Relaxed structures from a DFT study of hexafluoroacetylacetone (enol) adsorbed on fluorinated β-Ga2O3(010), with 2.9 terminal F and 8.7 bridging F per nm²

They can include metastable forms and reference structures, such as a clean host or a free molecule. Learned potentials proposed many of the starting structures, and made any amorphous part.

A slab (C5F38Ga48H2O58), relaxed in r2SCAN+rVV10 with the first 48 atoms held:
151
Lattice="11.595 0 0 -2.9132 11.8541 0 0 0 31" pbc="T T F"
F 0.421 1.846 5.002
F 6.207 1.847 5.006
F 2.45 10.017 5.001
F 8.243 10.016 5
F 1.438 5.93 5.186
F 7.235 5.929 5.186
F 4.337 5.929 5.371
F 10.134 5.93 5.371
Ga 0.072 5.023 6.224
Ga 5.868 5.022 6.224
Ga 2.802 6.839 6.224
Ga 8.6 6.838 6.224
F 1.545 0.019 6.572
F 7.342 0.02 6.572
Ga 1.179 1.976 6.566
Ga 6.975 1.976 6.567
O 1.456 3.825 6.609
F 4.438 3.794 6.647
O 7.253 3.825 6.608
F 10.237 3.793 6.646
O 1.418 8.035 6.608
O 7.216 8.034 6.609
F -1.565 8.067 6.646
F 4.232 8.066 6.645
Ga 1.692 9.885 6.566
Ga 7.489 9.884 6.566
F 1.327 11.842 6.574
F 7.125 11.844 6.573
O 0.003 5.939 7.832
O 2.871 5.923 7.832
O 5.801 5.938 7.832
O 8.669 5.922 7.832
O 2.711 2.022 7.922
O 8.508 2.022 7.923
Ga 2.882 4.02 7.894
Ga 8.68 4.019 7.893
Ga -0.009 7.841 7.893
Ga 5.79 7.84 7.894
O 0.161 9.838 7.921
O 5.959 9.839 7.92
Ga 4.268 1.071 8.055
Ga 10.066 1.071 8.054
O 0.104 1.823 8.086
O 5.9 1.823 8.087
O 2.77 10.037 8.085
O 8.567 10.038 8.085
Ga -1.396 10.79 8.053
Ga 4.402 10.79 8.053
Ga -0.04 4.85 9.322
Ga 5.766 4.843 9.313
Ga 2.906 7.016 9.318
Ga 8.705 7.009 9.323
O 4.157 3.968 9.375
O 9.954 3.962 9.375
O -1.285 7.89 9.374
O 4.513 7.891 9.375
O 7.334 3.837 9.47
O 1.537 3.855 9.469
O 1.335 8.018 9.469
O 7.131 8.011 9.47
O 4.258 0.063 9.585
O 10.065 0.058 9.585
Ga 7.144 1.842 9.567
Ga 1.342 1.862 9.559
Ga 1.538 10.007 9.558
Ga 7.326 10.002 9.561
O -1.394 11.804 9.585
O 4.405 11.783 9.61
Ga 2.979 4.087 10.888
Ga 8.779 4.058 10.895
O 0.067 5.876 10.859
O 5.86 5.864 10.853
O 2.813 6.002 10.864
O 8.612 5.977 10.857
Ga -0.111 7.788 10.892
Ga 5.684 7.779 10.889
O 2.784 2.096 10.982
O 8.588 2.065 10.989
O 0.075 9.782 10.976
O 5.877 9.773 10.995
Ga 4.356 1.092 11.121
Ga 10.165 1.08 11.126
O 5.98 1.935 11.09
O 0.169 1.971 11.077
O 2.7 9.908 11.078
O 8.498 9.899 11.078
Ga -1.496 10.786 11.127
Ga 4.308 10.788 11.188
O 4.207 4.119 12.369
O 10.027 4.117 12.368
Ga 5.862 4.815 12.362
Ga 0.056 4.88 12.399
Ga 2.821 7.024 12.389
Ga 8.638 6.976 12.394
O -1.338 7.745 12.374
O 4.471 7.739 12.398
O 1.611 3.929 12.535
O 7.429 3.892 12.508
O 7.085 7.932 12.512
O 1.254 7.956 12.519
Ga 1.398 9.969 12.534
O 1.445 0.019 12.617
O 4.285 0.014 12.606
Ga 1.443 1.922 12.557
Ga 7.241 1.876 12.591
Ga 7.222 9.951 12.557
O 7.211 11.852 12.618
O 4.337 11.824 12.729
F -0.106 2.15 13.808
F 5.671 2.191 13.769
F 5.915 5.883 13.84
F 2.93 9.733 13.759
F 8.776 9.719 13.806
O -0.003 9.76 13.847
O 2.854 2.134 13.853
O 8.675 2.113 13.851
Ga 3.123 3.983 13.884
Ga 8.949 3.954 13.882
F 8.584 5.907 13.884
F 0.096 5.955 13.887
F 2.794 5.958 13.884
Ga -0.258 7.911 13.899
Ga 5.637 7.858 13.858
O 5.825 9.717 13.851
Ga 4.223 0.936 14.215
Ga 10.065 0.918 14.223
Ga -1.402 10.951 14.223
Ga 4.441 10.883 14.377
F 11.58 0.004 15.082
F 5.636 0.092 15.089
F 2.82 0.018 15.265
F 8.754 0.032 15.291
F -1.094 7.776 15.431
F 9.706 4.096 15.451
F 3.764 4.157 15.5
F 5.17 7.573 15.531
H 2.419 9.073 15.513
O 1.862 8.316 15.817
O 3.91 9.957 16.055
F 1.14 5.863 16.499
F 6.601 9.666 16.793
C 2.332 7.838 16.94
C 4.274 9.266 17.036
C 1.475 6.696 17.478
C 3.45 8.27 17.599
C 5.628 9.592 17.693
F 0.361 7.201 18.017
F 5.518 10.784 18.3
F 2.128 6.016 18.423
H 3.768 7.746 18.485
F 5.957 8.682 18.611

A slab (C5F38Ga48H2O58), relaxed in r2SCAN+rVV10 with the first 48 atoms held:
151
Lattice="11.595 0 0 -2.9132 11.8541 0 0 0 31" pbc="T T F"
F 0.421 1.846 5.002
F 6.207 1.847 5.006
F 2.45 10.017 5.001
F 8.243 10.016 5
F 1.438 5.93 5.186
F 7.235 5.929 5.186
F 4.337 5.929 5.371
F 10.134 5.93 5.371
Ga 0.072 5.023 6.224
Ga 5.868 5.022 6.224
Ga 2.802 6.839 6.224
Ga 8.6 6.838 6.224
F 1.545 0.019 6.572
F 7.342 0.02 6.572
Ga 1.179 1.976 6.566
Ga 6.975 1.976 6.567
O 1.456 3.825 6.609
F 4.438 3.794 6.647
O 7.253 3.825 6.608
F 10.237 3.793 6.646
O 1.418 8.035 6.608
O 7.216 8.034 6.609
F -1.565 8.067 6.646
F 4.232 8.066 6.645
Ga 1.692 9.885 6.566
Ga 7.489 9.884 6.566
F 1.327 11.842 6.574
F 7.125 11.844 6.573
O 0.003 5.939 7.832
O 2.871 5.923 7.832
O 5.801 5.938 7.832
O 8.669 5.922 7.832
O 2.711 2.022 7.922
O 8.508 2.022 7.923
Ga 2.882 4.02 7.894
Ga 8.68 4.019 7.893
Ga -0.009 7.841 7.893
Ga 5.79 7.84 7.894
O 0.161 9.838 7.921
O 5.959 9.839 7.92
Ga 4.268 1.071 8.055
Ga 10.066 1.071 8.054
O 0.104 1.823 8.086
O 5.9 1.823 8.087
O 2.77 10.037 8.085
O 8.567 10.038 8.085
Ga -1.396 10.79 8.053
Ga 4.402 10.79 8.053
Ga -0.038 4.849 9.321
Ga 5.765 4.848 9.321
Ga 2.91 7.01 9.326
Ga 8.705 7.013 9.319
O 4.156 3.973 9.376
O 9.956 3.962 9.373
O -1.284 7.892 9.373
O 4.516 7.888 9.378
O 7.335 3.842 9.47
O 1.538 3.854 9.469
O 1.338 8.014 9.47
O 7.132 8.013 9.469
O 4.262 0.061 9.587
O 10.061 0.059 9.584
Ga 7.14 1.849 9.564
Ga 1.342 1.859 9.558
Ga 1.539 10.005 9.562
Ga 7.327 10.001 9.562
O -1.392 11.8 9.587
O 4.403 11.79 9.602
Ga 2.978 4.088 10.889
Ga 8.781 4.067 10.89
O 0.066 5.874 10.861
O 5.866 5.866 10.863
O 2.813 6.003 10.877
O 8.614 5.981 10.853
Ga -0.106 7.786 10.886
Ga 5.684 7.783 10.9
O 2.787 2.09 10.979
O 8.585 2.076 10.989
O 0.082 9.777 10.979
O 5.878 9.78 10.988
Ga 4.359 1.089 11.124
Ga 10.16 1.081 11.122
O 5.974 1.948 11.085
O 0.166 1.966 11.073
O 2.704 9.902 11.086
O 8.498 9.899 11.081
Ga -1.492 10.778 11.126
Ga 4.309 10.788 11.169
O 4.215 4.107 12.363
O 10.022 4.112 12.365
Ga 5.85 4.848 12.389
Ga 0.058 4.868 12.395
Ga 2.84 7.022 12.414
Ga 8.624 6.991 12.383
O 4.487 7.732 12.402
O -1.346 7.751 12.362
Ga 1.446 1.917 12.548
O 1.607 3.907 12.521
O 7.41 3.909 12.529
O 7.071 7.938 12.502
O 1.264 7.952 12.535
O 1.446 0.016 12.615
O 4.3 0.008 12.613
Ga 7.237 1.897 12.578
Ga 7.21 9.947 12.555
Ga 1.416 9.96 12.554
O 7.212 11.851 12.614
O 4.334 11.847 12.69
O 8.67 2.115 13.845
F -0.105 2.152 13.812
F 5.672 2.171 13.789
F 2.931 9.739 13.806
O 5.789 9.737 13.84
F 8.767 9.718 13.823
O -0.012 9.759 13.834
O 2.856 2.118 13.853
Ga 3.136 3.962 13.877
Ga 8.938 3.961 13.878
F 0.063 5.944 13.882
F 2.731 5.895 13.863
F 5.825 5.91 13.895
F 8.577 5.912 13.867
Ga -0.262 7.909 13.871
Ga 5.632 7.871 13.916
Ga 4.237 0.924 14.221
Ga 10.069 0.929 14.208
Ga -1.395 10.954 14.22
Ga 4.387 10.916 14.323
F -0.002 0.006 15.085
F 5.703 0.058 15.084
F 4.237 7.707 15.2
F 2.855 0.009 15.266
F 8.768 0.029 15.274
F 3.875 4.121 15.455
F 9.665 4.099 15.461
O 6.853 7.699 15.487
F -0.987 7.789 15.459
H 4.261 8.772 15.747
O 4.344 9.833 16.14
C 7.007 8.156 16.624
F 8.61 6.416 16.86
C 5.284 10 17.048
C 6.384 9.245 17.31
F 7.084 0.196 17.467
C 8.104 7.46 17.473
F 9.075 8.337 17.765
C 4.986 11.157 18.011
H 6.905 9.527 18.217
F 6.108 11.773 18.394
F 7.554 7.059 18.637
F 4.39 10.659 19.109

A slab (C5F38Ga48H2O58), relaxed in r2SCAN+rVV10 with the first 48 atoms held:
151
Lattice="11.595 0 0 -2.9132 11.8541 0 0 0 31" pbc="T T F"
F 0.421 1.846 5.002
F 6.207 1.847 5.006
F 2.45 10.017 5.001
F 8.243 10.016 5
F 1.438 5.93 5.186
F 7.235 5.929 5.186
F 4.337 5.929 5.371
F 10.134 5.93 5.371
Ga 0.072 5.023 6.224
Ga 5.868 5.022 6.224
Ga 2.802 6.839 6.224
Ga 8.6 6.838 6.224
F 1.545 0.019 6.572
F 7.342 0.02 6.572
Ga 1.179 1.976 6.566
Ga 6.975 1.976 6.567
O 1.456 3.825 6.609
F 4.438 3.794 6.647
O 7.253 3.825 6.608
F 10.237 3.793 6.646
O 1.418 8.035 6.608
O 7.216 8.034 6.609
F -1.565 8.067 6.646
F 4.232 8.066 6.645
Ga 1.692 9.885 6.566
Ga 7.489 9.884 6.566
F 1.327 11.842 6.574
F 7.125 11.844 6.573
O 0.003 5.939 7.832
O 2.871 5.923 7.832
O 5.801 5.938 7.832
O 8.669 5.922 7.832
O 2.711 2.022 7.922
O 8.508 2.022 7.923
Ga 2.882 4.02 7.894
Ga 8.68 4.019 7.893
Ga -0.009 7.841 7.893
Ga 5.79 7.84 7.894
O 0.161 9.838 7.921
O 5.959 9.839 7.92
Ga 4.268 1.071 8.055
Ga 10.066 1.071 8.054
O 0.104 1.823 8.086
O 5.9 1.823 8.087
O 2.77 10.037 8.085
O 8.567 10.038 8.085
Ga -1.396 10.79 8.053
Ga 4.402 10.79 8.053
Ga -0.032 4.843 9.313
Ga 5.757 4.849 9.322
Ga 2.908 7.01 9.324
Ga 8.703 7.015 9.318
O 4.156 3.963 9.375
O 9.955 3.967 9.375
O -1.285 7.891 9.375
O 4.513 7.89 9.374
O 1.536 3.837 9.47
O 7.335 3.855 9.469
O 1.333 8.011 9.471
O 7.133 8.018 9.468
O 4.267 0.058 9.585
O 10.055 0.064 9.585
Ga 1.346 1.842 9.567
Ga 7.139 1.862 9.56
Ga 1.528 10.002 9.561
Ga 7.335 10.008 9.558
O -1.392 11.782 9.61
O 4.403 11.804 9.585
Ga 2.981 4.058 10.896
Ga 8.776 4.087 10.888
O 0.062 5.864 10.853
O 5.864 5.876 10.859
O 2.814 5.977 10.858
O 8.61 6.001 10.864
Ga -0.114 7.779 10.888
Ga 5.686 7.787 10.893
O 2.791 2.065 10.989
O 8.582 2.096 10.983
O 0.079 9.773 10.995
O 5.872 9.782 10.975
Ga 4.368 1.079 11.126
Ga 10.153 1.092 11.121
O 0.183 1.935 11.089
O 5.966 1.971 11.077
O 2.7 9.899 11.078
O 8.497 9.908 11.078
Ga 4.3 10.786 11.127
Ga -1.49 10.788 11.188
O 4.23 4.117 12.368
O 10.004 4.119 12.369
Ga 0.065 4.815 12.362
Ga 5.854 4.88 12.399
Ga 2.84 6.976 12.395
Ga 8.618 7.024 12.389
O -1.327 7.738 12.397
O 4.459 7.745 12.374
O 1.631 3.891 12.508
O 7.408 3.928 12.535
O 1.286 7.931 12.513
O 7.051 7.957 12.519
Ga 7.195 9.97 12.533
O 7.242 0.019 12.618
O 10.082 0.014 12.606
Ga 1.443 1.876 12.592
Ga 7.239 1.922 12.557
Ga 1.424 9.951 12.557
O 1.413 11.851 12.619
O -1.461 11.823 12.73
F 5.69 2.149 13.809
F -0.127 2.191 13.769
F 0.118 5.883 13.84
F 2.978 9.719 13.806
F 8.726 9.733 13.759
O 5.794 9.76 13.846
O 2.877 2.113 13.852
O 8.651 2.133 13.854
Ga 3.151 3.954 13.882
Ga 8.92 3.983 13.884
F 2.786 5.906 13.884
F 5.892 5.956 13.886
F 8.591 5.958 13.883
Ga -0.162 7.857 13.858
Ga 5.539 7.911 13.899
O 0.027 9.716 13.854
Ga 4.266 0.917 14.223
Ga 10.02 0.936 14.215
Ga 4.395 10.95 14.223
Ga -1.357 10.882 14.378
F 5.782 0.004 15.082
F 11.434 0.092 15.089
F 2.956 0.03 15.292
F 8.617 0.018 15.266
F 4.697 7.776 15.428
F 3.909 4.096 15.451
F 9.561 4.157 15.5
F -0.638 7.57 15.529
H 8.209 9.065 15.501
O 7.651 8.308 15.804
O -1.894 9.954 16.054
F 6.921 5.86 16.488
F 0.792 9.656 16.804
C 8.115 7.833 16.931
C -1.537 9.261 17.037
C 7.255 6.693 17.468
C 9.23 8.265 17.595
C -0.185 9.583 17.7
F 6.141 7.2 18.005
F -0.296 10.776 18.307
F 7.905 6.012 18.414
H 9.543 7.742 18.483
F 0.138 8.673 18.619
